Relaxed structures from a DFT study of an interstitial N2 molecule in amorphous In-Ga-Zn oxide (In:Ga:Zn = 2:3:1)

They can include metastable forms and reference structures, such as a clean host or a free molecule. Learned potentials proposed many of the starting structures, and made any amorphous part.

A periodic cell (Ga36In24N2O102Zn12), relaxed in r2SCAN:
176
Lattice="12.9451 0 0 0 12.9451 0 0 0 12.9451" pbc="T T T"
Ga 3.487 9.196 0.111
In 12.938 3.46 0.179
O 0.262 1.291 0.299
In 2.842 5.709 0.258
O 10.273 9.184 0.317
O 11.906 5.285 0.387
O 5.739 0.19 0.549
O 7.135 3.444 0.599
Ga 12.741 6.89 0.648
O 0.741 11.579 0.556
In 7.817 0.249 0.661
O 9.362 1.788 0.928
O 6.482 6.452 0.923
O 1.771 4.021 1.01
Zn 5.356 3.472 1.091
O 0.048 9.248 1.434
In 1.833 0.617 1.536
O 1.461 6.898 1.527
O 6.898 9.294 1.468
In 11.202 1.103 1.745
O 4.186 4.918 1.69
In 8.116 7.593 1.687
O 4.079 2.247 1.777
O 8.906 5.388 1.896
Ga 8.123 2.783 2.032
O 11.865 3.051 2.042
Ga 10.978 8.926 2.006
O 3.134 9.406 1.954
O 8.484 11.76 2.012
O 11.642 7.172 2.153
Ga 12.896 11.137 2.243
In 10.932 5.09 2.339
Ga 2.879 3.546 2.425
O 7.203 1.295 2.542
O 11.141 10.714 2.514
In 5.233 0.62 2.56
Ga 1.492 8.651 2.555
Zn 5.512 5.993 2.729
Ga 7.177 10.624 2.69
O 12.823 0.015 2.759
O 3.19 12.561 2.817
O 9.449 8.481 2.991
Ga 3.791 10.777 3.037
O 5.537 11.406 3.091
O 1.825 2.063 3.186
Zn 0.901 5.912 3.295
O 6.46 4.221 3.439
O 9.027 3.41 3.527
O 1.065 10.331 3.463
O 10.454 0.746 3.733
Zn 0.115 3.036 3.652
Ga 8.199 5.161 3.708
O 7.227 6.775 3.698
In 9.754 11.701 3.73
O 2.284 4.651 3.835
O 12.332 4.858 3.932
O 1.18 7.659 4.081
O 4.537 6.592 4.348
O 8.19 10.474 4.263
O 4.894 1.641 4.464
O 9.803 5.93 4.538
Ga 12.366 0.15 4.636
Ga 9.709 7.786 4.655
In 2.82 0.885 4.751
Ga 5.632 3.347 4.795
O 3.343 10.262 4.789
In 9.218 1.938 5.01
Ga 3.301 5.499 5.106
O 12.594 1.89 5.168
O 11.269 8.701 5.197
Ga 1.579 10.78 5.169
O 11.308 11.71 5.268
O 1.168 12.549 5.252
O 5.933 9.202 5.436
O 7.949 0.362 5.458
Ga 0.076 8.047 5.475
In 6.104 7.141 5.596
O 4.356 4.153 5.85
In 11.293 5.011 5.875
Ga 7.596 9.922 5.882
O 8.438 8.125 6.006
Ga 4.752 10.614 5.981
O 4.116 12.534 6.005
O 6.813 2.807 6.141
In 5.945 0.728 6.203
O 10.08 3.336 6.236
O 0.803 9.575 6.384
O 2.452 6.249 6.55
O 12.623 6.604 6.466
O 6.476 11.422 6.472
O 2.375 1.966 6.601
O 7.356 5.564 6.637
Ga 0.547 2.329 6.72
In 11.281 10.234 6.698
O 0.119 4.09 6.832
O 9.032 10.679 7.077
Ga 8.4 12.506 7.094
O 9.86 0.649 7.363
Ga 8.534 6.779 7.388
Zn 3.672 3.318 7.542
Ga 0.983 5.576 7.518
O 10.194 6.061 7.536
Ga 6.781 4.035 7.552
Zn 3.1 0.338 7.676
O 5.367 7.271 7.656
O 4.338 10.182 7.774
O 4.823 1.531 7.867
O 1.995 11.754 8.004
Zn 3.683 6.481 8.051
O 12.872 1.402 8.166
In 9.931 2.626 8.156
In 2.262 9.671 8.174
O 11.037 8.764 8.301
O 7.14 0.027 8.426
Zn 5.763 11.405 8.365
O 5.226 4.405 8.539
O 11.841 11.336 8.504
O 2.408 4.634 8.658
Ga 11.381 6.879 8.687
Zn 0.468 12.55 8.71
O 7.987 3.214 8.755
O 8.002 7.796 8.802
O 0.199 6.426 9.016
In 8.962 9.621 9.047
Zn 10.558 12.725 8.977
O 11.25 3.951 9.144
O 2.968 7.912 9.188
In 5.966 8.412 9.235
O 6.939 10.3 9.423
O 0.653 9.34 9.546
Ga 4.948 1.349 9.704
O 3.108 1.369 9.725
Ga 11.884 9.895 9.748
O 10.496 1.415 9.943
In 12.414 2.348 9.969
O 9.446 11.531 10.027
Ga 5.258 4.43 10.389
N 3.488 10.697 10.376
In 7.517 12.299 10.41
Ga 7.742 2.724 10.547
Ga 2.158 4.477 10.472
O 10.69 6.418 10.467
In 1.307 7.604 10.496
O 5.885 2.674 10.639
N 2.585 11.276 10.601
O 5.361 12.707 10.606
O 0.444 0.372 10.665
Ga 10.579 4.597 10.747
O 10.281 9.215 10.674
O 1.212 2.983 11.088
Ga 2.046 1.261 11.175
O 8.873 4.017 11.274
O 6.344 5.614 11.253
O 6.128 8.512 11.329
O 8.121 1.144 11.433
O 3.752 4.489 11.398
O 12.193 10.825 11.483
O 1.475 5.831 11.558
O 11.399 3.164 11.736
Zn 10.044 1.638 11.9
Ga 10.429 7.766 11.855
O 12.426 7.942 12.075
O 1.931 9.057 12.11
In 9.971 10.904 12.136
Ga 5.712 7.029 12.288
O 7.864 11.377 12.291
Ga 4.565 12.452 12.323
Ga 12.683 12.605 12.252
O 2.941 0.424 12.557
Ga 0.307 9.727 12.589
Zn 6.522 9.963 12.611
O 8.944 7.023 12.664
In 7.969 5.195 12.768
O 4 7.432 12.798
O 4.609 10.63 12.758
O 10.878 12.825 12.774

A periodic cell (Ga36In24N2O102Zn12), relaxed in HSE06:
176
Lattice="12.9451 0 0 0 12.9451 0 0 0 12.9451" pbc="T T T"
Ga 3.471 9.196 0.096
In 12.933 3.447 0.187
In 2.827 5.71 0.242
O 0.245 1.287 0.319
O 10.264 9.197 0.302
O 11.94 5.28 0.398
O 5.736 0.165 0.564
O 7.156 3.471 0.621
Ga 12.747 6.896 0.637
O 0.73 11.583 0.554
In 7.805 0.241 0.666
O 9.357 1.763 0.928
O 6.499 6.435 0.949
O 1.765 4.03 1.004
Zn 5.383 3.516 1.141
O 0.042 9.248 1.41
In 1.805 0.598 1.542
O 1.46 6.906 1.514
O 6.913 9.286 1.501
O 4.176 4.952 1.68
In 8.116 7.582 1.706
In 11.189 1.102 1.752
O 4.111 2.282 1.804
O 8.932 5.373 1.909
O 3.122 9.413 1.933
Ga 8.138 2.766 2.029
O 11.848 3.042 2.037
Ga 10.965 8.919 1.985
O 8.475 11.764 2.019
O 11.639 7.178 2.129
Ga 12.881 11.128 2.223
In 10.954 5.102 2.315
Ga 2.877 3.554 2.409
O 7.19 1.296 2.515
Ga 1.484 8.652 2.535
O 11.137 10.694 2.514
In 5.228 0.632 2.556
Ga 7.176 10.632 2.704
O 12.795 0.002 2.754
Zn 5.503 5.988 2.764
O 3.189 12.568 2.789
O 9.457 8.461 2.995
Ga 3.792 10.787 3
O 5.533 11.411 3.075
O 1.824 2.061 3.166
Zn 0.916 5.916 3.304
O 1.053 10.328 3.433
O 8.994 3.386 3.545
O 6.446 4.232 3.461
Zn 0.1 3.023 3.645
O 10.431 0.735 3.729
Ga 8.211 5.146 3.703
O 7.248 6.764 3.703
In 9.765 11.693 3.713
O 2.308 4.662 3.826
O 12.331 4.858 3.905
O 1.164 7.675 4.066
O 8.205 10.483 4.263
O 4.571 6.575 4.416
O 4.902 1.635 4.458
Ga 12.381 0.132 4.633
O 9.799 5.924 4.562
In 2.819 0.897 4.733
Ga 9.713 7.778 4.663
O 3.342 10.264 4.739
Ga 5.63 3.336 4.806
In 9.226 1.926 5.02
Ga 3.323 5.463 5.122
Ga 1.585 10.77 5.124
O 12.601 1.867 5.161
O 11.262 8.694 5.227
O 1.183 12.534 5.218
O 11.307 11.706 5.261
O 5.937 9.204 5.415
O 7.927 0.39 5.49
Ga 0.076 8.049 5.476
In 6.166 7.158 5.594
O 4.337 4.106 5.856
In 11.311 5.007 5.862
Ga 7.589 9.935 5.871
Ga 4.738 10.624 5.935
O 8.427 8.119 6.012
O 4.11 12.544 5.95
In 5.923 0.728 6.206
O 6.79 2.806 6.162
O 10.103 3.317 6.232
O 12.665 6.583 6.435
O 0.807 9.591 6.361
O 6.463 11.417 6.453
O 2.359 1.95 6.578
O 2.475 6.212 6.569
Ga 0.542 2.327 6.718
O 7.352 5.57 6.673
In 11.28 10.245 6.694
O 0.114 4.086 6.79
O 9.023 10.681 7.073
Ga 8.378 12.508 7.104
O 9.832 0.649 7.384
Ga 8.571 6.759 7.379
Ga 0.99 5.54 7.535
O 10.234 6.064 7.515
Zn 3.104 0.326 7.632
Zn 3.638 3.33 7.574
Ga 6.777 4.024 7.567
O 5.476 7.355 7.704
O 4.247 10.244 7.691
O 4.805 1.477 7.883
Zn 3.704 6.792 7.9
O 1.958 11.81 8.038
O 12.854 1.439 8.179
In 9.945 2.624 8.152
In 2.211 9.751 8.168
O 11.041 8.779 8.296
Zn 5.77 11.288 8.339
O 7.12 12.905 8.443
O 5.231 4.382 8.549
O 11.82 11.345 8.502
O 2.285 4.497 8.655
Ga 11.376 6.888 8.698
Zn 0.43 12.59 8.735
O 8.004 3.203 8.751
O 8.144 7.748 8.848
O 0.192 6.441 8.999
In 8.999 9.637 9.025
Zn 10.532 12.731 8.991
O 2.901 7.99 9.142
O 11.242 3.945 9.152
In 6.169 8.276 9.365
O 6.963 10.233 9.417
O 0.632 9.36 9.552
Ga 4.941 1.339 9.721
O 3.118 1.429 9.78
Ga 11.874 9.913 9.75
O 10.512 1.425 9.947
In 12.414 2.367 9.986
O 9.428 11.529 10.036
Ga 5.251 4.423 10.391
N 3.525 10.701 10.352
In 7.497 12.288 10.418
Ga 7.747 2.719 10.539
Ga 2.144 4.46 10.467
O 10.689 6.416 10.47
In 1.295 7.614 10.464
O 5.896 2.674 10.63
N 2.63 11.272 10.598
O 5.362 12.713 10.64
O 0.445 0.387 10.688
Ga 10.566 4.595 10.743
O 10.284 9.223 10.667
O 1.187 2.987 11.131
Ga 2.044 1.276 11.203
O 8.855 4.032 11.264
O 6.324 5.629 11.255
O 8.122 1.139 11.42
O 3.74 4.492 11.383
O 6.193 8.48 11.409
O 1.498 5.856 11.525
O 12.184 10.834 11.486
O 11.385 3.177 11.745
Ga 10.423 7.773 11.849
Zn 10.042 1.628 11.898
O 12.415 7.942 12.07
O 1.923 9.063 12.087
In 9.966 10.91 12.128
Ga 5.701 7.006 12.341
O 7.867 11.382 12.293
Ga 4.552 12.452 12.339
Ga 12.674 12.609 12.259
O 2.929 0.425 12.583
Ga 0.298 9.721 12.569
O 8.967 7.009 12.694
Zn 6.525 9.976 12.66
In 7.979 5.199 12.771
O 3.992 7.433 12.796
O 4.604 10.621 12.75
O 10.874 12.816 12.779
